Relaxed structures from a DFT study of C on Ga's site at the As core of the 90° Shockley partial in GaAs (F-43m)

They can include metastable forms and reference structures, such as a clean host or a free molecule. Learned potentials proposed many of the starting structures, and made any amorphous part.

The defect in the dipole's cell (As288CGa287, net moment 1 μB), relaxed in r2SCAN:
576
Lattice="19.6274 -19.6999 0.0151 21.968 19.6999 -0.0305 0 0 16.0337" pbc="T T T"
As 20.434 -16.823 0.017
Ga 22.726 -15.995 0.015
As 15.683 -13.531 0.015
As 22.628 -13.535 0.01
Ga 18.004 -12.707 0.016
As 10.982 -10.261 0.023
As 17.973 -10.247 0.01
Ga 20.292 -9.43 0.007
As 20.33 -6.97 0.006
As 27.225 -6.965 -0.001
Ga 29.543 -6.199 0.023
Ga 8.595 -6.12 0.019
Ga 15.706 -6.139 0.001
Ga 22.647 -6.148 0.001
As 36.226 -3.768 0.016
As 8.502 -3.663 0.02
As 22.78 -3.688 -0.003
As 29.826 -3.712 0.042
Ga 3.804 -2.87 0.019
Ga 18.197 -2.863 -0.001
As 18.533 -0.417 -0.002
Ga 1.11 0.417 0.028
Ga 35.87 0.373 -0.012
As 35.458 2.825 0.01
As 21.138 2.877 -0.008
As 14.359 3.002 -0.01
Ga 23.469 3.712 -0.012
Ga 37.762 3.712 -0.003
Ga 16.638 3.759 -0.003
As 30.608 6.081 0.026
As 16.705 6.196 0.003
As 23.579 6.166 -0.006
Ga 32.942 6.946 0.004
Ga 18.999 6.998 -0.005
Ga 25.911 6.975 -0.002
As 12.131 9.402 -0.016
As 19.018 9.445 0.002
As 25.945 9.435 -0.003
Ga 14.428 10.189 0.019
Ga 21.317 10.269 -0.006
Ga 28.274 10.253 0.01
As 21.275 12.723 -0.007
As 28.246 12.718 -0.004
Ga 16.681 13.488 0.002
Ga 23.579 13.544 -0.01
As 23.464 15.999 -0.016
Ga 18.85 16.818 -0.009
As 3.449 -0.418 0.082
Ga 7.908 0.393 0.061
Ga 30.595 3.589 0.072
As 14.41 12.627 0.06
C 31.804 -3.071 0.179
Ga 13.887 0.618 0.268
As 32.256 -1.042 0.516
Ga 11.643 0.607 1.304
Ga 12.179 -6.053 1.945
As 32.726 -3.782 1.906
As 12.242 -3.57 1.853
As 28.737 -0.474 1.935
As 34.629 -0.51 1.885
Ga 24.325 0.431 1.925
As 10.97 2.929 1.896
Ga 8.7 7.003 1.944
As 16.985 -16.816 2.022
Ga 19.288 -15.985 2.023
As 19.174 -13.531 2.016
As 26.043 -13.51 1.989
Ga 14.472 -12.751 2.021
Ga 21.479 -12.713 2.012
As 14.468 -10.266 2.012
As 21.444 -10.257 2.007
As 28.301 -10.265 1.988
Ga 30.61 -9.533 2.001
Ga 9.818 -9.396 2.03
Ga 16.803 -9.432 2.017
Ga 23.746 -9.431 2.006
As 30.593 -7.108 2.01
As 16.844 -6.963 2.02
As 23.777 -6.977 2.002
As 9.829 -6.902 2.018
Ga 32.843 -6.256 2.03
Ga 26.081 -6.173 1.997
Ga 19.181 -6.148 2.012
As 5.02 -3.674 2.032
As 19.316 -3.686 2.015
As 26.23 -3.721 1.961
Ga 21.655 -2.853 1.998
Ga 28.546 -2.923 1.992
Ga 35.047 -2.904 1.958
Ga 14.687 -2.809 1.979
As 21.971 -0.404 1.98
Ga 17.498 0.418 2.029
Ga 39.28 0.429 1.985
As 4.237 2.869 2.004
As 17.713 2.877 2.002
As 24.633 2.877 1.981
Ga 34.177 3.545 2.01
Ga 6.491 3.748 1.963
Ga 20.015 3.706 2
Ga 27.007 3.667 1.989
Ga 13.211 3.818 1.969
As 27.089 6.136 1.995
As 34.103 6.054 1.998
As 13.269 6.238 2.001
As 20.123 6.162 2.001
Ga 29.444 6.926 2.034
Ga 15.57 6.991 2.011
Ga 22.432 6.991 1.999
As 15.575 9.43 2.026
As 22.467 9.449 2.001
As 29.465 9.418 2.012
Ga 17.865 10.25 2.007
Ga 24.784 10.272 2
As 17.825 12.698 2.01
As 24.756 12.732 1.999
Ga 20.111 13.53 1.999
Ga 27.077 13.565 2.004
As 19.995 15.981 1.993
Ga 22.277 16.818 1.99
As 21.965 19.275 1.991
Ga 7.342 -2.796 2.068
As 15.21 -0.397 2.059
Ga 4.648 0.42 2.07
As 31.743 2.641 2.067
As 7.031 -0.342 2.206
Ga 31.045 0.229 2.303
As 11.755 -0.363 3.634
Ga 11.193 -2.753 3.915
Ga 27.633 0.404 3.905
Ga 35.8 0.408 3.884
Ga 9.858 3.799 3.925
As 9.846 6.233 3.941
As 20.44 -16.824 4.027
Ga 22.731 -15.998 4.027
As 15.685 -13.538 4.02
As 22.619 -13.546 4.017
Ga 18.006 -12.713 4.018
Ga 24.909 -12.725 4.009
As 10.982 -10.272 4.026
As 17.977 -10.255 4.015
As 24.864 -10.278 4.008
Ga 27.157 -9.484 3.998
Ga 13.305 -9.392 4.007
Ga 20.296 -9.436 4.011
As 20.335 -6.978 4.009
As 27.155 -7.05 4.003
As 13.326 -6.901 3.984
Ga 29.462 -6.343 4.01
Ga 15.683 -6.108 4.021
Ga 22.649 -6.149 4.003
Ga 8.673 -6.006 4.029
As 29.456 -3.93 3.999
As 22.793 -3.695 3.988
As 36.16 -3.743 3.987
As 15.784 -3.641 4.03
As 8.697 -3.498 4.035
Ga 3.778 -2.881 4.026
Ga 25.119 -2.878 3.972
Ga 18.167 -2.844 4.016
As 3.445 -0.425 4.024
As 25.341 -0.423 3.966
As 38.153 -0.422 3.967
Ga 1.129 0.42 4.005
Ga 14.053 0.396 4.047
Ga 20.868 0.427 4.017
As 28.153 2.817 4.008
As 35.437 2.85 4.01
As 14.284 2.871 3.957
As 21.151 2.879 4
As 7.574 2.996 3.992
Ga 16.577 3.691 4.002
Ga 23.483 3.707 3.991
Ga 37.76 3.705 3.989
As 30.612 6.038 4.044
As 16.676 6.149 4.013
As 23.592 6.169 3.998
Ga 32.943 6.93 4.004
Ga 12.136 7.016 4.003
Ga 18.976 6.971 4.005
Ga 25.925 6.987 3.995
As 12.125 9.445 4.01
As 19.003 9.424 4.008
As 25.967 9.457 4
Ga 14.415 10.249 4.011
Ga 21.302 10.256 4.006
Ga 28.302 10.293 4.007
As 14.384 12.7 4.026
As 21.262 12.711 4.005
As 28.305 12.779 4.002
Ga 16.668 13.513 4.006
Ga 23.566 13.533 4.001
As 23.446 15.986 3.997
Ga 18.807 16.823 3.972
Ga 31.655 -3.023 4.117
As 18.521 -0.398 4.073
Ga 30.6 3.526 4.073
Ga 8.069 0.605 4.292
As 31.172 -0.64 4.698
Ga 10.309 0.597 5.33
As 28.876 -0.622 5.738
As 34.829 -0.462 5.928
As 10.941 2.922 5.907
As 16.967 -16.822 6.03
Ga 19.276 -15.994 6.031
As 19.165 -13.538 6.027
As 26.043 -13.507 6.027
Ga 14.512 -12.702 6.022
Ga 21.472 -12.722 6.024
As 21.433 -10.265 6.019
As 28.306 -10.262 6.002
As 14.488 -10.234 6.008
Ga 30.605 -9.482 6.029
Ga 9.819 -9.4 6.028
Ga 16.82 -9.422 6.017
Ga 23.734 -9.443 6.01
As 30.602 -7.052 6.036
As 16.859 -6.961 6.01
As 23.758 -6.992 6.011
As 9.829 -6.907 6.03
Ga 26.062 -6.202 6.009
Ga 12.177 -6.055 6.009
Ga 19.193 -6.148 6.011
As 26.141 -3.755 6.004
As 4.991 -3.705 6.024
As 19.332 -3.693 6.003
As 12.232 -3.566 6.008
Ga 28.438 -3.018 5.984
Ga 21.672 -2.862 5.997
Ga 35.074 -2.923 6.015
Ga 7.301 -2.816 6.019
As 21.981 -0.413 6.011
Ga 24.295 0.439 5.987
Ga 39.294 0.425 5.969
As 4.233 2.874 6.02
As 17.692 2.876 6.013
As 24.622 2.882 5.998
Ga 13.231 3.715 5.97
Ga 20.009 3.696 6.003
Ga 26.982 3.696 5.986
Ga 34.247 3.687 6.033
Ga 6.498 3.752 6.022
As 34.157 6.15 6.012
As 13.255 6.166 5.99
As 20.117 6.156 6.009
As 27.08 6.155 6.003
Ga 29.434 6.941 6.022
Ga 8.707 6.998 5.963
Ga 15.542 6.989 6.007
Ga 22.43 6.981 6.003
As 15.552 9.441 6.019
As 22.461 9.44 6.009
As 29.463 9.427 6.011
Ga 17.853 10.241 6.007
Ga 24.779 10.257 6.005
As 17.814 12.688 6.004
As 24.743 12.716 6.005
Ga 20.099 13.537 6.005
Ga 27.063 13.541 6
As 19.968 15.99 5.988
Ga 22.263 16.823 5.995
As 22.002 19.286 5.992
Ga 32.889 -6.26 6.074
As 32.855 -3.83 6.094
Ga 14.646 -2.78 6.058
As 6.75 -0.405 6.099
Ga 4.469 0.41 6.063
Ga 17.323 0.428 6.071
As 31.919 2.805 6.124
As 14.932 -0.329 6.197
Ga 32.588 0.428 6.396
As 10.198 -0.39 7.64
Ga 10.815 -2.778 7.915
As 25.5 -0.419 7.923
Ga 27.889 0.418 7.865
Ga 35.933 0.391 7.908
Ga 9.872 3.768 7.926
As 20.433 -16.827 8.039
Ga 22.724 -15.998 8.034
As 15.682 -13.53 8.032
As 22.624 -13.54 8.028
Ga 18.004 -12.708 8.032
Ga 24.906 -12.682 8.019
As 10.983 -10.254 8.039
As 17.972 -10.247 8.027
As 24.877 -10.237 8.017
Ga 13.318 -9.415 8.017
Ga 20.291 -9.432 8.024
Ga 27.179 -9.441 8.005
As 20.328 -6.972 8.023
As 27.2 -6.992 8.014
As 13.359 -6.942 7.992
Ga 22.645 -6.151 8.018
Ga 29.502 -6.205 8.032
Ga 8.595 -6.121 8.035
Ga 15.709 -6.137 8.018
As 36.201 -3.782 8.017
As 8.502 -3.664 8.037
As 15.844 -3.681 8.012
As 22.773 -3.69 8.014
As 29.566 -3.749 8.025
Ga 3.792 -2.872 8.04
Ga 18.208 -2.865 8.017
Ga 25.09 -2.861 8.003
As 18.534 -0.418 8.015
As 38.23 -0.432 7.988
Ga 20.852 0.426 7.997
As 35.449 2.828 8.026
As 7.63 2.876 8.002
As 21.141 2.876 8.008
As 28.188 2.855 7.967
As 14.358 3.004 8.006
Ga 23.473 3.709 8.002
Ga 37.761 3.712 8.014
Ga 16.634 3.773 8.013
As 30.607 6.097 8.034
As 9.839 6.203 7.962
As 16.697 6.216 8.018
As 23.582 6.164 8.009
Ga 12.135 6.981 7.991
Ga 18.994 7.008 8.012
Ga 25.914 6.974 8.011
Ga 32.944 6.957 8.015
As 12.129 9.413 8.002
As 25.946 9.434 8.013
As 19.006 9.457 8.019
Ga 14.417 10.229 8.038
Ga 28.278 10.245 8.02
Ga 21.307 10.274 8.012
As 21.261 12.728 8.014
As 28.247 12.713 8.01
Ga 16.673 13.48 8.012
Ga 23.569 13.545 8.01
As 23.444 15.998 8.007
Ga 18.829 16.804 8.009
As 3.454 -0.419 8.108
Ga 1.119 0.415 8.062
Ga 7.908 0.394 8.079
Ga 30.594 3.613 8.074
As 14.386 12.671 8.078
Ga 31.87 -3.008 8.21
Ga 13.888 0.62 8.285
As 32.438 -0.624 8.691
Ga 11.644 0.609 9.32
As 34.706 -0.605 9.779
As 12.245 -3.569 9.869
As 28.771 -0.47 9.933
Ga 24.326 0.427 9.94
As 10.97 2.931 9.913
As 16.98 -16.816 10.041
Ga 19.286 -15.986 10.042
As 19.17 -13.533 10.034
As 26.045 -13.509 10.007
Ga 14.474 -12.743 10.037
Ga 21.476 -12.715 10.03
As 14.469 -10.26 10.029
As 21.44 -10.259 10.026
As 28.303 -10.261 10.004
Ga 30.61 -9.51 10.015
Ga 9.819 -9.393 10.047
Ga 16.805 -9.43 10.034
Ga 23.741 -9.433 10.024
As 30.602 -7.083 10.022
As 16.847 -6.961 10.038
As 23.771 -6.98 10.021
As 9.83 -6.901 10.035
Ga 26.074 -6.174 10.014
Ga 12.181 -6.052 9.962
Ga 19.184 -6.148 10.03
As 5.018 -3.677 10.046
As 19.324 -3.687 10.037
As 26.176 -3.716 10.011
Ga 35.086 -3.022 10.047
Ga 21.667 -2.855 10.025
Ga 28.476 -2.927 10.021
Ga 14.691 -2.809 9.994
As 21.973 -0.405 9.997
Ga 17.498 0.42 10.043
Ga 39.266 0.431 10.012
As 4.239 2.868 10.022
As 17.713 2.88 10.013
As 24.637 2.873 9.997
Ga 34.16 3.573 10.025
Ga 6.493 3.749 9.981
Ga 20.016 3.708 10.014
Ga 27.011 3.667 10.002
Ga 13.212 3.822 9.985
As 27.09 6.136 10.01
As 34.103 6.074 10.014
As 13.268 6.242 10.016
As 20.122 6.164 10.014
Ga 8.702 7.007 9.962
Ga 15.563 7.012 10.03
Ga 22.432 6.992 10.013
As 22.465 9.45 10.015
As 29.466 9.421 10.028
Ga 17.855 10.26 10.03
Ga 24.783 10.271 10.015
As 17.806 12.708 10.038
As 24.753 12.731 10.014
Ga 20.097 13.534 10.023
Ga 27.077 13.561 10.018
As 19.959 15.985 10.031
Ga 22.252 16.816 10.016
As 21.952 19.274 10.018
Ga 32.878 -6.283 10.136
Ga 7.341 -2.797 10.083
As 15.211 -0.397 10.075
Ga 4.651 0.419 10.094
As 31.708 2.773 10.133
Ga 29.442 6.932 10.05
As 15.56 9.456 10.051
As 7.033 -0.343 10.226
As 32.836 -3.857 10.289
Ga 31.02 0.402 10.384
As 11.755 -0.362 11.65
Ga 11.194 -2.753 11.93
Ga 27.639 0.405 11.901
Ga 35.677 0.416 11.936
Ga 9.859 3.799 11.942
As 20.441 -16.825 12.043
Ga 22.732 -15.997 12.043
As 15.676 -13.543 12.038
As 22.618 -13.545 12.034
Ga 18.001 -12.717 12.037
Ga 24.909 -12.725 12.026
As 10.983 -10.267 12.045
As 17.975 -10.257 12.033
As 24.864 -10.277 12.025
Ga 27.157 -9.483 12.013
Ga 13.306 -9.389 12.025
Ga 20.294 -9.438 12.031
As 20.336 -6.979 12.029
As 27.154 -7.049 12.02
As 13.326 -6.899 12.002
Ga 29.459 -6.342 12.022
Ga 15.684 -6.108 12.039
Ga 22.65 -6.149 12.026
Ga 8.674 -6.006 12.046
As 29.458 -3.93 12.013
As 22.797 -3.694 12.03
As 15.785 -3.641 12.047
As 8.699 -3.498 12.05
Ga 3.778 -2.882 12.04
Ga 25.124 -2.874 12.033
Ga 18.167 -2.843 12.032
As 3.439 -0.426 12.043
As 25.346 -0.419 11.983
As 38.058 -0.423 11.955
Ga 1.12 0.419 12.028
Ga 20.869 0.428 12.033
As 28.148 2.824 12.031
As 14.285 2.871 11.971
As 21.151 2.879 12.014
As 35.41 2.858 12.022
As 7.575 2.995 12.009
Ga 16.578 3.691 12.013
Ga 23.484 3.707 12.004
Ga 37.751 3.699 12.006
As 16.677 6.148 12.021
As 9.846 6.232 11.959
As 23.593 6.168 12.011
Ga 32.942 6.938 12.029
Ga 12.136 7.016 12.018
Ga 18.976 6.971 12.02
Ga 25.926 6.987 12.012
As 12.124 9.445 12.023
As 19.002 9.425 12.023
As 25.968 9.456 12.015
Ga 21.302 10.256 12.021
Ga 28.302 10.293 12.025
As 21.261 12.711 12.021
As 28.306 12.778 12.017
Ga 23.565 13.532 12.017
As 23.445 15.986 12.01
Ga 18.787 16.823 12.038
As 36.143 -3.744 12.119
As 18.521 -0.398 12.087
Ga 14.054 0.396 12.062
Ga 30.575 3.588 12.146
As 30.6 6.08 12.085
Ga 14.417 10.237 12.073
As 14.384 12.685 12.134
Ga 16.663 13.508 12.055
Ga 31.643 -3.032 12.329
Ga 8.072 0.605 12.31
As 31.133 -0.627 12.679
Ga 10.311 0.596 13.346
As 28.866 -0.609 13.755
As 10.941 2.921 13.923
As 16.962 -16.821 14.043
Ga 19.275 -15.996 14.044
As 19.164 -13.539 14.044
As 26.043 -13.507 14.043
Ga 14.503 -12.711 14.042
Ga 21.472 -12.72 14.04
As 21.437 -10.262 14.037
As 28.305 -10.264 14.017
As 14.484 -10.24 14.026
Ga 30.606 -9.5 14.044
Ga 9.819 -9.399 14.049
Ga 16.816 -9.425 14.035
Ga 23.739 -9.438 14.028
As 16.857 -6.964 14.028
As 23.769 -6.985 14.032
As 9.829 -6.907 14.048
Ga 26.075 -6.193 14.029
Ga 12.176 -6.054 14.026
Ga 19.191 -6.148 14.03
As 4.995 -3.705 14.035
As 19.326 -3.692 14.024
As 12.231 -3.566 14.024
Ga 28.531 -3.014 14.037
Ga 21.664 -2.86 14.023
Ga 7.304 -2.817 14.033
As 21.983 -0.411 14.028
As 34.756 -0.444 14.001
Ga 24.297 0.444 14.004
Ga 39.229 0.422 13.976
As 4.234 2.874 14.035
As 17.692 2.873 14.025
As 24.617 2.887 14.018
Ga 13.231 3.711 13.985
Ga 20.009 3.694 14.017
Ga 26.974 3.698 14.009
Ga 6.498 3.751 14.039
As 34.148 6.133 14.032
As 13.256 6.161 14.005
As 20.118 6.154 14.022
As 27.077 6.158 14.024
Ga 8.707 6.996 13.98
Ga 15.551 6.962 14.027
Ga 22.431 6.979 14.017
As 15.571 9.406 14.047
As 22.464 9.437 14.022
As 29.459 9.438 14.038
Ga 17.862 10.234 14.03
Ga 24.782 10.256 14.02
As 17.826 12.683 14.035
As 24.747 12.715 14.018
Ga 20.108 13.536 14.025
Ga 27.065 13.541 14.015
As 19.992 15.993 14.016
Ga 22.278 16.829 14.013
As 21.961 19.287 13.998
As 30.588 -7.069 14.051
As 26.208 -3.747 14.058
Ga 34.994 -2.89 14.146
Ga 14.644 -2.78 14.073
As 6.751 -0.406 14.114
Ga 4.471 0.41 14.077
Ga 17.323 0.426 14.085
Ga 34.222 3.663 14.068
Ga 29.427 6.958 14.062
Ga 32.85 -6.246 14.175
As 14.931 -0.329 14.213
As 31.9 2.763 14.167
Ga 32.461 0.334 14.442
As 32.715 -3.766 14.46
As 10.198 -0.391 15.656
Ga 10.814 -2.778 15.932
As 25.497 -0.415 15.942
Ga 27.885 0.424 15.891
Ga 9.872 3.765 15.943
Ga 24.911 -12.674 16.035
As 24.89 -10.225 16.033
Ga 13.315 -9.419 16.034
Ga 27.196 -9.425 16.021
As 13.356 -6.945 16.009
As 15.837 -3.682 16.029
Ga 25.1 -2.858 16.022
As 38.193 -0.427 16.011
Ga 20.852 0.428 16.013
As 7.629 2.874 16.019
As 28.183 2.857 15.99
As 9.839 6.2 15.978
Ga 12.136 6.971 16.007
